Relaxed crystal structures

Na4TiO4 (Cmcm), relaxed in r2SCAN+rVV10:
{"group": "Cmcm", "cell": {"a": 8.722, "b": 8.573, "c": 6.629}, "sites": [["Na", "8e", 0.1623, 0, 0], ["Na", "8g", 0.1532, 0.2879, 0.25], ["Ti", "4c", 0, 0.6696, 0.25], ["O", "8f", 0, 0.2068, 0.5232], ["O", "8g", 0.1779, 0.558, 0.25]]}

LiRhTiO4 (Imma), relaxed in r2SCAN+rVV10:
{"group": "Imma", "cell": {"a": 5.905, "b": 6.093, "c": 8.131}, "sites": [["Li", "4e", 0, 0.25, 0.3696], ["Rh", "4a", 0, 0, 0], ["Ti", "4d", 0.25, 0.25, 0.75], ["O", "8h", 0, -0.0341, 0.2516], ["O", "8i", 0.23, 0.25, 0.991]]}

LiCoTiO4 (Imma), relaxed in r2SCAN+rVV10:
{"group": "Imma", "cell": {"a": 5.868, "b": 5.721, "c": 7.972}, "sites": [["Li", "4e", 0, 0.25, 0.3744], ["Co", "4a", 0, 0, 0], ["Ti", "4d", 0.25, 0.25, 0.75], ["O", "8h", 0, -0.0229, 0.2413], ["O", "8i", 0.2182, 0.25, 0.9935]]}

Sr2NiTiO6 (Fm-3m), relaxed in r2SCAN+rVV10:
{"group": "Fm-3m", "cell": {"a": 7.616}, "sites": [["Sr", "8c", 0.25, 0.25, 0.25], ["Ni", "4a", 0, 0, 0], ["Ti", "4b", 0.5, 0.5, 0.5], ["O", "24e", 0.2451, 0, 0]]}

KCoTiO4 (P21/m), relaxed in r2SCAN+rVV10:
{"group": "P2_1/m", "cell": {"a": 4.898, "b": 5.815, "c": 6.558, "beta": 105.13}, "sites": [["K", "2e", 0.7112, 0.25, 0.5026], ["Co", "2a", 0, 0, 0], ["Ti", "2e", 0.5065, 0.25, 0.9796], ["O", "4f", 0.3909, 0.0026, 0.1666], ["O", "2e", 0.8945, 0.25, 0.1574], ["O", "2e", 0.1073, 0.25, 0.8455]]}

CsCoTiO4 (P21/m), relaxed in r2SCAN+rVV10:
{"group": "P2_1/m", "cell": {"a": 4.927, "b": 5.839, "c": 7.199, "beta": 103.6}, "sites": [["Cs", "2e", 0.7334, 0.25, 0.5043], ["Co", "2a", 0, 0, 0], ["Ti", "2e", 0.5095, 0.25, 0.9845], ["O", "4f", 0.3841, 0.0013, 0.1494], ["O", "2e", 0.8912, 0.25, 0.1426], ["O", "2e", 0.1162, 0.25, 0.8622]]}

Ca2TiSiO6 (Fm-3m), relaxed in r2SCAN+rVV10:
{"group": "Fm-3m", "cell": {"a": 7.397}, "sites": [["Ca", "8c", 0.25, 0.25, 0.25], ["Si", "4a", 0, 0, 0], ["Ti", "4b", 0.5, 0.5, 0.5], ["O", "24e", 0.2395, 0, 0]]}

CsCoTi2O6 (P-31m), relaxed in r2SCAN+rVV10:
{"group": "P-31m", "cell": {"a": 5.024, "c": 7.07}, "sites": [["Cs", "1b", 0, 0, 0.5], ["Co", "1a", 0, 0, 0], ["Ti", "2c", "1/3", "2/3", 0], ["O", "6k", 0.329, 0, 0.1412]]}

CsCoTi2O6 (P-31m), relaxed in r2SCAN:
{"group": "P-31m", "cell": {"a": 5.039, "c": 7.14}, "sites": [["Cs", "1b", 0, 0, 0.5], ["Co", "1a", 0, 0, 0], ["Ti", "2c", "1/3", "2/3", 0], ["O", "6k", 0.3289, 0, 0.1395]]}

CsCoTi2O6 (Immm), relaxed in r2SCAN+rVV10:
{"group": "Immm", "cell": {"a": 3.814, "b": 16.958, "c": 8.624}, "sites": [["Cs", "4i", 0, 0, 0.2567], ["Co", "4h", 0, 0.2983, 0.5], ["Ti", "8l", 0, 0.3121, 0.1689], ["O", "4g", 0, 0.2228, 0], ["O", "8l", 0, 0.2194, 0.3367], ["O", "4g", 0, 0.3815, 0], ["O", "8l", 0, 0.3727, 0.3374]]}

CsCoTi2O6 (C2/m), relaxed in r2SCAN+rVV10:
{"group": "C2/m", "cell": {"a": 4.785, "b": 16.689, "c": 8.657, "beta": 127.53}, "sites": [["Cs", "4i", 0.0133, 0, 0.2923], ["Co", "4h", 0, 0.298, 0.5], ["Ti", "8j", -0.0086, 0.3141, 0.1738], ["O", "4g", 0, 0.2171, 0], ["O", "8j", 0.0016, 0.2198, 0.3375], ["O", "4g", 0, 0.378, 0], ["O", "8j", 0.0078, 0.3778, 0.3419]]}

KCoTiO4 (C2), relaxed in r2SCAN+rVV10:
{"group": "C2", "cell": {"a": 13.032, "b": 5.698, "c": 4.987, "beta": 105.15}, "sites": [["K", "4c", 0.2502, 0.25, 0.7008], ["Co", "2a", 0, -0.0146, 0], ["Co", "2b", 0, 0.2355, 0.5], ["Ti", "2a", 0, 0.4664, 0], ["Ti", "2b", 0, 0.7524, 0.5], ["O", "4c", 0.0818, -0.0055, 0.3818], ["O", "4c", 0.082, 0.4846, 0.3908], ["O", "4c", 0.0807, 0.226, 0.8814], ["O", "4c", 0.08, 0.7355, 0.888]]}

KCoTiO4 (Pma2), relaxed in r2SCAN+rVV10:
{"group": "Pma2", "cell": {"a": 12.579, "b": 4.988, "c": 5.698}, "sites": [["K", "2c", 0.25, 0.528, 0.245], ["K", "2c", 0.25, 0.1256, 0.7592], ["Co", "2a", 0, 0, 0.9866], ["Co", "2b", 0, 0.5, 0.2369], ["Ti", "2a", 0, 0, 0.4675], ["Ti", "2b", 0, 0.5, 0.7528], ["O", "4d", 0.0816, 0.326, 0.9956], ["O", "4d", 0.0821, 0.3346, 0.486], ["O", "4d", 0.0807, 0.8263, 0.2272], ["O", "4d", 0.0801, 0.8333, 0.7368]]}
